Relaxed point defects in SrCaPb2O6 (R3)

Each is one defect in a periodic cell, named by the atoms that it adds and removes. Nearby atoms may have rearranged, and its site needn't be the most stable one. Unless it was free, the lattice is the bulk crystal's, which may come from another functional.

One O vacancy (Ca7O41Pb14Sr7), relaxed in r2SCAN:
69
Lattice="2.8901 8.3429 -5.2304 -5.7802 6.6743 5.2304 8.6702 1.6686 5.2304" pbc="T T T"
Pb 2.882 8.369 -2.879
O 4.629 8.387 -1.486
O 1.956 9.817 -1.451
O 2.065 6.825 -1.442
O 7.745 9.811 -1.405
O -0.733 11.802 -1.411
O 1.917 3.503 -1.339
Ca 2.854 11.715 -0.454
Ca -0.029 6.685 -0.431
Ca 5.824 6.718 -0.377
Sr 0.026 3.35 0.384
Sr 2.879 8.39 0.521
Sr 8.706 8.421 0.507
Sr -0.067 13.374 0.565
O 1.264 1.39 1.31
O 1.022 5.382 1.339
O 6.673 5.385 1.343
O 0.579 8.233 1.317
O 6.432 8.259 1.329
O 3.955 10.429 1.331
O 9.734 10.432 1.296
O 1.231 11.445 1.328
O 7.055 11.45 1.333
O -2.531 13.136 1.322
O 3.538 3.205 1.369
O -1.64 6.453 1.371
O 4.091 6.489 1.362
O -1.942 10.444 1.374
O 3.46 13.218 1.36
Pb 2.886 5.011 2.342
Pb 0.004 10.011 2.332
Pb -2.884 5.02 2.368
Pb 5.802 10.025 2.354
Pb 2.906 15.015 2.386
Pb 8.692 11.7 2.821
Pb 2.897 1.675 2.858
Pb -0.005 6.677 2.855
Pb 5.78 6.676 2.863
Pb 2.894 11.676 2.855
Pb -2.77 11.711 3.017
O 7.901 3.561 3.65
O 1.772 10.059 3.74
O 2.056 3.442 3.768
O -1.184 5.138 3.835
O 4.577 5.106 3.804
O -3.845 6.464 3.814
O 1.917 6.45 3.793
O 7.668 6.548 3.824
O -0.794 8.498 3.768
O 4.984 8.498 3.764
O 7.537 10.136 3.784
O -0.804 11.546 3.769
O 4.847 11.523 3.811
O 4.652 15.126 3.805
O 2.17 13.463 3.877
Ca 5.821 3.405 4.733
Ca 5.888 13.37 4.667
Ca -2.856 8.331 4.799
Ca 2.915 8.3 4.775
Sr 2.857 4.983 5.729
Sr 0.053 9.992 5.745
Sr 5.783 10.007 5.736
O 3.501 9.784 6.479
O 6.426 4.901 6.58
O -1.851 7.034 6.612
O 3.925 6.977 6.605
O 1.249 8.04 6.551
Pb 2.975 11.813 7.343
Pb 2.898 8.396 8.046
